Relaxed structures: Fm-3m NaBr(110) on P63/mmc AgAlO2(10-10)

3 cells of NaBr(110) on 2 of AgAlO2(10-10), with [001] along [1-210]; the film is strained by −2.2% and −2.6% in the plane and +1.9% along its normal. The learned potential PET-MAD placed the film on the substrate, for up to three pairs of terminations. DFT then relaxed up to 6 Å on each side of the interface, with the rest of the substrate held and the rest of the film rigid, and the same atoms of each slab alone.

The interface (32 Ag, 32 Al, 27 Br, 27 Na and 64 O atoms), relaxed in r2SCAN+rVV10:
182
Lattice="5.7384 0 0 0 12.2236 0 0 0 51.84" pbc="T T F"
Ag 0.002 3.053 6.621
Ag 2.872 3.053 6.621
O 2.868 0.948 6.802
O 5.737 0.948 6.802
O 2.867 5.158 6.802
O 5.737 5.158 6.802
Al 1.434 0.211 7.639
Al 4.303 0.211 7.639
Al 1.434 5.895 7.638
Al 4.303 5.895 7.638
O 2.868 7.041 8.34
O 5.737 7.041 8.34
Ag 0.001 9.167 8.342
Ag 2.87 9.167 8.342
O 2.868 11.29 8.342
O 5.737 11.29 8.342
Ag 1.435 3.055 9.218
Ag 4.304 3.055 9.218
O 1.435 0.957 9.327
O 4.304 0.957 9.327
O 1.434 5.152 9.327
O 4.303 5.152 9.327
Al 0 6.134 10.091
Al 2.869 6.134 10.091
Al 0 12.2 10.091
Al 2.869 12.2 10.091
O 1.435 7.079 10.906
O 4.304 7.079 10.906
Ag 1.436 9.167 10.877
Ag 4.305 9.167 10.877
O 1.434 11.254 10.907
O 4.303 11.254 10.907
O 0 0.942 11.748
O 2.869 0.942 11.748
Ag 0.001 3.056 11.724
Ag 2.87 3.056 11.724
O 0 5.169 11.748
O 2.869 5.169 11.748
Al 1.435 0 12.569
Al 4.304 0 12.569
Al 1.435 6.112 12.569
Al 4.304 6.112 12.569
O 0 7.065 13.397
O 2.869 7.065 13.397
Ag 0 9.168 13.397
Ag 2.869 9.168 13.397
O 0 11.27 13.397
O 2.869 11.27 13.397
O 1.435 0.954 14.226
O 4.304 0.954 14.226
Ag 1.435 3.056 14.226
Ag 4.304 3.056 14.226
O 1.435 5.158 14.226
O 4.304 5.158 14.226
Al 0 0 15.054
Al 2.869 0 15.054
Al 0 6.112 15.054
Al 2.869 6.112 15.054
O 1.435 7.065 15.882
O 4.304 7.065 15.882
Ag 1.435 9.168 15.882
Ag 4.304 9.168 15.882
O 1.435 11.27 15.882
O 4.304 11.27 15.882
O 0 0.954 16.71
O 2.869 0.954 16.71
Ag 0 3.056 16.71
Ag 2.869 3.056 16.71
O 0 5.158 16.71
O 2.869 5.158 16.71
Al 1.435 0 17.539
Al 4.304 0 17.539
Al 1.435 6.112 17.539
Al 4.304 6.112 17.539
O 0 7.065 18.367
O 2.869 7.065 18.367
Ag 0 9.168 18.367
Ag 2.869 9.168 18.367
O 0 11.27 18.367
O 2.869 11.27 18.367
O 1.435 0.954 19.195
O 4.304 0.954 19.195
Ag 1.435 3.056 19.195
Ag 4.304 3.056 19.195
O 1.435 5.158 19.195
O 4.304 5.158 19.195
Al 0 0 20.023
Al 2.869 0 20.023
Al 0 6.112 20.023
Al 2.869 6.112 20.023
O 1.439 7.058 20.847
O 4.3 7.058 20.847
Ag 1.435 9.17 20.86
Ag 4.304 9.171 20.86
O 1.439 11.28 20.854
O 4.299 11.28 20.854
O 0 0.969 21.684
O 2.869 0.969 21.687
Ag 0.001 3.057 21.733
Ag 2.87 3.059 21.734
O 0 5.148 21.695
O 2.869 5.153 21.699
Al 1.444 0.031 22.504
Al 4.294 0.031 22.504
Al 1.443 6.099 22.494
Al 4.296 6.099 22.494
O 0 7.09 23.238
O 2.869 7.088 23.306
O -0.001 11.266 23.255
O 2.869 11.293 23.339
Ag 0 9.181 23.36
Ag 2.869 9.196 23.356
O 1.421 0.962 24.218
O 4.316 0.962 24.219
O 1.436 5.193 24.249
O 4.304 5.193 24.25
Ag 1.436 3.076 24.301
Ag 4.304 3.076 24.3
Al 0.001 6.323 24.874
Al -0.001 12.064 24.886
Al 2.869 6.309 24.998
Al 2.868 12.134 25.043
O 1.387 7.069 25.793
O 4.352 7.068 25.794
O 1.384 11.332 25.816
O 4.353 11.333 25.818
Ag 1.447 9.187 25.908
Ag 4.291 9.187 25.908
Br 2.855 1.808 27.226
Na 5.737 10.923 27.808
Na 5.734 6.641 27.883
Na 5.715 2.332 28.139
Br 2.865 5.563 28.198
Br 2.865 9.887 28.435
Br 5.727 0.16 30.163
Na 2.862 7.784 30.248
Br 5.731 8.08 30.32
Na 2.858 12.044 30.263
Na 2.858 3.98 30.442
Br 5.729 4.017 30.358
Br 2.858 1.893 32.4
Na 5.728 6.073 32.423
Br 2.858 10.097 32.439
Na 5.727 10.109 32.369
Na 5.727 1.987 32.461
Br 2.859 5.998 32.508
Na 2.858 3.985 34.561
Br 5.727 3.985 34.561
Na 2.858 8.06 34.561
Br 5.727 8.06 34.561
Na 2.858 12.134 34.561
Br 5.727 12.134 34.561
Br 2.858 1.948 36.682
Na 5.727 1.948 36.682
Br 2.858 6.022 36.682
Na 5.727 6.022 36.682
Br 2.858 10.097 36.682
Na 5.727 10.097 36.682
Na 2.858 3.985 38.804
Br 5.727 3.985 38.804
Na 2.858 8.06 38.804
Br 5.727 8.06 38.804
Na 2.858 12.134 38.804
Br 5.727 12.134 38.804
Br 2.857 1.948 40.942
Na 5.726 1.949 40.883
Br 2.857 6.022 40.942
Na 5.726 6.024 40.883
Br 2.857 10.097 40.942
Na 5.726 10.098 40.883
Br 5.726 3.986 42.997
Br 5.726 8.061 42.997
Br 5.726 12.135 42.997
Na 2.857 3.988 43.143
Na 2.857 8.063 43.143
Na 2.857 12.137 43.143
Na 5.724 1.949 44.981
Na 5.724 6.024 44.981
Na 5.724 10.098 44.981
Br 2.857 1.947 45.226
Br 2.857 6.022 45.226
Br 2.857 10.096 45.226

The strained slab of Fm-3m NaBr(110) alone (27 Br and 27 Na atoms), relaxed in r2SCAN+rVV10:
54
Lattice="5.7384 0 0 0 12.2236 0 0 0 30.24" pbc="T T F"
Br 2.849 1.939 6.577
Br 2.855 6.016 6.576
Br 2.859 10.088 6.582
Na 5.715 1.948 6.818
Na 5.721 6.025 6.82
Na 5.727 10.098 6.821
Na 2.852 3.982 8.657
Na 2.856 8.054 8.663
Na 2.854 12.13 8.66
Br 5.721 3.985 8.804
Br 5.725 8.06 8.808
Br 5.722 12.135 8.806
Br 2.854 1.945 10.863
Na 5.723 1.95 10.917
Br 2.854 6.018 10.864
Na 5.723 6.022 10.919
Br 2.854 10.094 10.865
Na 5.723 10.098 10.919
Na 2.855 3.984 13
Br 5.724 3.984 13
Na 2.855 8.058 13
Br 5.724 8.058 13
Na 2.855 12.133 13
Br 5.724 12.133 13
Br 2.855 1.946 15.121
Na 5.724 1.946 15.121
Br 2.855 6.021 15.121
Na 5.724 6.021 15.121
Br 2.855 10.095 15.121
Na 5.724 10.095 15.121
Na 2.855 3.984 17.242
Br 5.724 3.984 17.242
Na 2.855 8.058 17.242
Br 5.724 8.058 17.242
Na 2.855 12.133 17.242
Br 5.724 12.133 17.242
Na 5.723 1.948 19.322
Na 5.723 6.022 19.322
Na 5.723 10.097 19.322
Br 2.854 1.946 19.381
Br 2.854 6.021 19.381
Br 2.854 10.095 19.381
Br 5.723 3.984 21.435
Br 5.723 8.059 21.435
Br 5.723 12.133 21.435
Na 2.854 3.986 21.581
Na 2.854 8.061 21.581
Na 2.854 12.136 21.581
Na 5.721 1.947 23.42
Na 5.721 6.022 23.42
Na 5.721 10.096 23.42
Br 2.854 1.946 23.664
Br 2.854 6.02 23.664
Br 2.854 10.095 23.664
